Relaxed surfaces of LaNbO4 (P2/c)

Miller indices refer to the conventional cell with roughly a = 5.3 Å, b = 5.6 Å, c = 5.5 Å, beta = 95.3°. A slab's termination, or an adsorbate's site, needn't be the most stable one. Unless it was free, the lattice is the bulk crystal's, which may come from another functional.

A (010) slab with O4 beyond the crystal's formula (8 La, 8 Nb and 36 O atoms), relaxed in r2SCAN+rVV10:
52
Lattice="7.2228 0 0 0.2879 7.9886 0 0 0 31.9951" pbc="T T F"
O 4.079 6.772 9.618
O 3.068 7.45 9.842
O 5.992 0.925 10.857
O 3.199 1.248 10.873
O 2.442 4.749 10.878
O 6.869 5.014 10.853
La 0.988 0.974 11.703
La 4.65 5.03 11.657
Nb 1.044 4.957 12.01
Nb 4.638 1.033 12.052
O 1.125 6.835 12.717
O 4.803 7.163 12.719
O 4.627 2.87 12.765
O 1.003 3.106 12.774
O 2.755 0.812 13.534
O 6.332 1.174 13.534
O 6.517 4.814 13.55
O 2.885 5.187 13.535
Nb 6.428 3.006 14.265
Nb 2.961 6.99 14.268
La 2.812 3.002 14.624
La 6.579 6.98 14.622
O 0.571 2.642 15.459
O 5.055 3.349 15.461
O 4.339 6.649 15.452
O 1.587 7.332 15.453
O 5.924 0.656 16.542
O 3.172 1.339 16.543
O 2.455 4.64 16.534
O 6.94 5.346 16.536
La 0.932 1.008 17.373
La 4.699 4.986 17.371
Nb 4.55 0.999 17.727
Nb 1.083 4.983 17.73
O 0.994 3.175 18.446
O 4.626 2.802 18.461
O 1.179 6.815 18.461
O 4.755 7.177 18.461
O 6.507 4.883 19.221
O 2.883 5.118 19.23
O 2.708 0.826 19.276
O 6.386 1.153 19.278
Nb 2.873 6.955 19.943
Nb 6.466 3.032 19.986
La 2.86 2.959 20.338
La 6.523 7.015 20.292
O 0.641 2.974 21.143
O 5.069 3.24 21.118
O 4.312 6.74 21.122
O 1.518 7.063 21.138
O 4.442 0.538 22.153
O 3.432 1.217 22.377

A (010) slab with O2 beyond the crystal's formula (8 La, 8 Nb and 34 O atoms), relaxed in r2SCAN+rVV10:
50
Lattice="5.2894 0 0 -1.109 10.9086 0 0 0 28.0883" pbc="T T F"
O 1.299 8.049 8.824
O 1.271 3.066 8.896
O 3.208 5.139 8.89
O 0.202 9.023 8.902
O 2.615 10.587 8.899
La -0.693 6.855 9.749
La -0.115 1.384 9.756
Nb 2.239 4.115 10.033
Nb 1.732 9.604 10.114
O 3.611 2.851 10.752
O 0.858 5.344 10.776
O 3.088 8.324 10.874
O 0.312 10.871 10.855
O 3.799 0.05 11.541
O 1.199 2.629 11.591
O 3.272 5.586 11.572
O 0.657 8.101 11.556
Nb 2.471 1.352 12.294
Nb 1.967 6.84 12.3
La 4.869 4.106 12.659
La -0.954 9.532 12.689
O 3.704 2.134 13.443
O 1.354 0.567 13.528
O 0.778 6.043 13.48
O 3.108 7.616 13.529
O 1.073 3.292 14.56
O 3.402 4.865 14.608
O 0.477 8.775 14.646
O 2.827 10.341 14.56
La 5.134 1.376 15.399
La -0.689 6.802 15.43
Nb 2.214 4.069 15.788
Nb 1.709 9.557 15.794
O 3.523 2.807 16.532
O 0.909 5.322 16.516
O 2.982 8.28 16.498
O 0.381 10.859 16.548
O 3.868 0.038 17.234
O 1.092 2.584 17.214
O 3.322 5.565 17.312
O 0.569 8.057 17.337
Nb 2.448 1.305 17.974
Nb 1.941 6.793 18.055
La 4.873 4.054 18.339
La 4.296 9.524 18.332
O 1.565 0.322 19.19
O 3.978 1.885 19.186
O 0.972 5.77 19.199
O 2.91 7.842 19.192
O 2.882 2.86 19.265

A (010) slab with O2 beyond the crystal's formula (4 La, 4 Nb and 18 O atoms), relaxed in r2SCAN+rVV10:
26
Lattice="5.2894 0 0 -0.5545 5.4543 0 0 0 28.0883" pbc="T T F"
O 1.848 2.601 8.819
O 0.752 3.575 8.898
O 3.187 5.132 8.892
La -0.122 1.41 9.749
Nb 2.289 4.162 10.102
O 0.873 5.427 10.849
O 3.64 2.864 10.85
O 3.809 0.063 11.528
O 1.21 2.663 11.557
Nb 2.486 1.373 12.272
La -0.405 4.092 12.683
O 1.336 0.611 13.501
O 3.698 2.113 13.471
O 1.037 3.341 14.617
O 3.398 4.843 14.587
La 5.14 1.362 15.405
Nb 2.249 4.082 15.816
O 3.525 2.791 16.531
O 0.926 5.391 16.56
O 3.861 0.028 17.24
O 1.095 2.59 17.238
Nb 2.445 1.292 17.987
La 4.857 4.045 18.339
O 1.548 0.322 19.196
O 3.983 1.879 19.19
O 2.887 2.854 19.27
